Relaxed crystal structures

RbCuTe (Cmcm), relaxed in r2SCAN:
{"group": "Cmcm", "cell": {"a": 7.344, "b": 8.573, "c": 6.997}, "sites": [["Cu", "4a", 0, 0, 0], ["Te", "4c", 0, 0.1976, 0.25], ["Rb", "4c", 0, 0.6426, 0.25]]}

Rb2Cu2TeS (P21/m), relaxed in r2SCAN:
{"group": "P2_1/m", "cell": {"a": 11.684, "b": 6.348, "c": 5.23, "beta": 99.25}, "sites": [["Cu", "4f", 0.2704, 0.0319, -0.0052], ["S", "2e", 0.3777, 0.25, 0.8325], ["Te", "2e", 0.1473, 0.75, 0.1138], ["Rb", "2e", 0.5734, 0.25, 0.3868], ["Rb", "2e", 0.1027, 0.25, 0.4509]]}

Rb2Cu2TeS (Pmmn), relaxed in r2SCAN:
{"group": "Pmmn", "origin": 2, "cell": {"a": 5.087, "b": 5.329, "c": 15.233}, "sites": [["Rb", "2a", 0.25, 0.25, 0.114], ["Rb", "2b", 0.25, 0.75, 0.5995], ["Cu", "4f", 0.5017, 0.25, 0.7314], ["Te", "2a", 0.25, 0.25, 0.8684], ["S", "2b", 0.25, 0.75, 0.3823]]}

Rb2Cu2TeS (Immm), relaxed in r2SCAN:
{"group": "Immm", "cell": {"a": 10.314, "b": 12.848, "c": 6.973}, "sites": [["Cu", "8n", 0.1245, 0.1103, 0], ["S", "4e", 0.2786, 0, 0], ["Te", "4g", 0, 0.2725, 0], ["Rb", "4h", 0, 0.3189, 0.5], ["Rb", "4f", 0.2303, 0.5, 0]]}

CsKCu2TeS (Pmmn), relaxed in r2SCAN:
{"group": "Pmmn", "origin": 2, "cell": {"a": 5.063, "b": 5.276, "c": 15.37}, "sites": [["K", "2a", 0.25, 0.25, 0.1114], ["Cs", "2b", 0.25, 0.75, 0.6001], ["Cu", "4f", 0.5024, 0.25, 0.744], ["Te", "2a", 0.25, 0.25, 0.8795], ["S", "2b", 0.25, 0.75, 0.3696]]}

Na4Cu2Te2S (Cmcm), relaxed in r2SCAN:
{"group": "Cmcm", "cell": {"a": 19.884, "b": 6.504, "c": 7.69}, "sites": [["S", "4c", 0, 0.722, 0.25], ["Te", "8g", 0.1593, 0.2391, 0.25], ["Cu", "8g", 0.0697, 0.9758, 0.25], ["Na", "8e", 0.5762, 0, 0], ["Na", "8e", 0.2469, 0, 0]]}

KNaCu2TeS (Pmmn), relaxed in r2SCANh:
{"group": "Pmmn", "origin": 2, "cell": {"a": 5.087, "b": 5.253, "c": 13.519}, "sites": [["K", "2a", 0.25, 0.25, 0.1255], ["Na", "2a", 0.25, 0.25, 0.4838], ["Cu", "4f", 0.5011, 0.25, 0.7091], ["Te", "2a", 0.25, 0.25, 0.8629], ["S", "2b", 0.25, 0.75, 0.4199]]}

Cs3AgCu2Te2S (Cmcm), relaxed in r2SCANh:
{"group": "Cmcm", "cell": {"a": 5.624, "b": 16.155, "c": 16.123}, "sites": [["Ag", "4a", 0, 0, 0], ["Te", "8f", 0, 0.1382, 0.086], ["Cu", "8f", 0, 0.0127, 0.1714], ["S", "4c", 0, 0.9047, 0.25], ["Cs", "4c", 0, 0.6745, 0.25], ["Cs", "8f", 0, 0.6261, 0.5978]]}

Cs3LiCu2Te2S (Cmcm), relaxed in r2SCANh:
{"group": "Cmcm", "cell": {"a": 5.595, "b": 16.15, "c": 16.182}, "sites": [["Li", "4a", 0, 0, 0], ["Te", "8f", 0, 0.1326, 0.084], ["Cu", "8f", 0, 0.0104, 0.172], ["S", "4c", 0, 0.9023, 0.25], ["Cs", "4c", 0, 0.6694, 0.25], ["Cs", "8f", 0, 0.6329, 0.5991]]}

Cs3NaCu2Te2S (Cmcm), relaxed in r2SCANh:
{"group": "Cmcm", "cell": {"a": 5.558, "b": 17.02, "c": 16.323}, "sites": [["Na", "4a", 0, 0, 0], ["Te", "8f", 0, 0.1445, 0.0864], ["Cu", "8f", 0, 0.0278, 0.1736], ["S", "4c", 0, 0.9242, 0.25], ["Cs", "4c", 0, 0.6692, 0.25], ["Cs", "8f", 0, 0.6355, 0.6021]]}

Cs2Cu2TeS (Pmmn), relaxed in r2SCAN:
{"group": "Pmmn", "origin": 2, "cell": {"a": 6.673, "b": 7.453, "c": 8.649}, "sites": [["Cu", "4f", 0.5347, 0.25, 0.7501], ["Te", "2a", 0.25, 0.25, 0.929], ["S", "2b", 0.25, 0.75, 0.4319], ["Cs", "2b", 0.25, 0.75, 0.8563], ["Cs", "2a", 0.25, 0.25, 0.408]]}

Rb6Li2Cu4Te3S3 (Amm2), relaxed in r2SCAN:
{"group": "Amm2", "cell": {"a": 15.457, "b": 5.224, "c": 15.582}, "sites": [["S", "2a", 0, 0, 0.887], ["Cu", "4c", 0.0796, 0, 0.0002], ["Te", "4c", 0.1665, 0, 0.1296], ["Li", "4c", 0.2559, 0, 0.9907], ["S", "4c", 0.3341, 0, 0.8692], ["Cu", "4c", 0.4191, 0, 0.9762], ["Te", "2b", 0.5, 0, 0.1111], ["Rb", "2a", 0, 0, 0.6632], ["Rb", "4c", 0.3359, 0, 0.6592], ["Rb", "4c", 0.1635, 0, 0.3614], ["Rb", "2b", 0.5, 0, 0.3513]]}

K4Cu2Te2S (C2/c), relaxed in r2SCAN:
{"group": "C2/c", "cell": {"a": 15.045, "b": 9.262, "c": 9.592, "beta": 109.81}, "sites": [["S", "4e", 0, 0.929, 0.25], ["Te", "8f", 0.1652, 0.3347, 0.2205], ["Cu", "8f", 0.0744, 1.1198, 0.2227], ["K", "8f", 0.5801, 0.1955, 0.0597], ["K", "8f", 0.2035, 0.0579, -0.0005]]}

K4Cu2Te2S (C2/c), relaxed in r2SCANh:
{"group": "C2/c", "cell": {"a": 15.035, "b": 9.275, "c": 9.602, "beta": 109.95}, "sites": [["S", "4e", 0, 0.9294, 0.25], ["Te", "8f", 0.1654, 0.3348, 0.2203], ["Cu", "8f", 0.075, 0.1195, 0.2227], ["K", "8f", 0.58, 0.1952, 0.0611], ["K", "8f", 0.2042, 0.0583, 0.9999]]}

K4Cu2Te2S (Pbcn), relaxed in r2SCAN:
{"group": "Pbcn", "cell": {"a": 13.571, "b": 9.063, "c": 10.677}, "sites": [["S", "4c", 0, 0.9653, 0.25], ["Te", "8d", 0.1685, 0.3459, 0.0716], ["Cu", "8d", 0.0739, 0.1511, 0.1692], ["K", "8d", 0.0705, 0.7157, 0.0635], ["K", "8d", 0.2158, 0.0605, 0.8531]]}

K4Cu2Te2S (P-1), relaxed in r2SCAN:
{"group": "P-1", "cell": {"a": 10.218, "b": 10.163, "c": 8.227, "alpha": 61.25, "beta": 73.36, "gamma": 50.7}, "sites": [["S", "2i", -0.0357, 0.8166, 0.3608], ["Te", "2i", 0.1698, 0.1491, 0.1248], ["Te", "2i", 0.4912, 0.3175, 0.3519], ["Cu", "2i", 0.0443, 0.9814, 0.3342], ["Cu", "2i", 0.779, 1.0119, 0.5062], ["K", "2i", 0.4178, 0.031, 0.7466], ["K", "2i", -0.0992, 0.537, 0.7281], ["K", "2i", 0.7725, 0.2118, 0.9824], ["K", "2i", 0.2664, 0.5602, 0.6501]]}

K4Cu2Te2S (I-42m), relaxed in r2SCAN:
{"group": "I-42m", "cell": {"a": 10.651, "c": 9.896}, "sites": [["Te", "8f", 0.2939, 0, 0], ["S", "4e", 0, 0, 0.3032], ["Cu", "8i", 0.083, 0.083, 0.1043], ["K", "8i", 0.2096, 0.2096, 0.7662], ["K", "8g", 0.2551, 0, 0.5]]}
